Cubic Cu3Mg3P4 from first principles

Cu3Mg3P4 was built from Cu3Zn3P4 (P-43m; itself a randomly generated crystal) by replacing Zn by Mg.

How was it computed?
The geometry is from PBEsol (VASP, 500 eV cutoff) under symmetry constraints. Values from the machine-learned potential PET-OMAD-S follow a separate relaxation.

Computing times, on virtual CPUs of a shared server
Method | k-points | One run
PBEsol (VASP) | 6×6×6 | 1.8 min on 1 CPU
TPSS (VASP) | 6×6×6 | 12 min on 1 CPU
PET-OMAD-S | n/a | under 1 s on 1 CPU
One run is the wall time to compute the 10-atom cell from scratch, at fixed geometry with those k-points, plus any analysis of its bands, orbitals and charges, which differs between methods.

The density of states is a broadened average over interpolated bands, and can be 20% or more from the value at the Fermi level itself. The formation energy's elemental references include orthorhombic P.

Where are the atoms?
The crystal is cubic, P-43m (No. 215), with a = 5.592 Å. Its sites are P 4e (0.212, 0.212, 0.212); Cu 3d (0, 0, 1/2); Mg 3c (0, 1/2, 1/2).

What is known of its stability?
At 0 K, PET-OMAD-S finds it unstable, with imaginary vibration at the zone centre (down to 36i cm⁻¹).

What does the calculation predict?
Property | Method and value
Formation energy (eV/atom) | PBEsol gives −0.205, PET-OMAD-S gives −0.189
Volume per atom (Å³) | PBEsol gives 17.48, PET-OMAD-S gives 17.43
Density of states at E_F (states/eV per atom) | PBEsol gives 0.51

It has no band gap in PBEsol, and the states at the Fermi level are mainly P p and Cu d.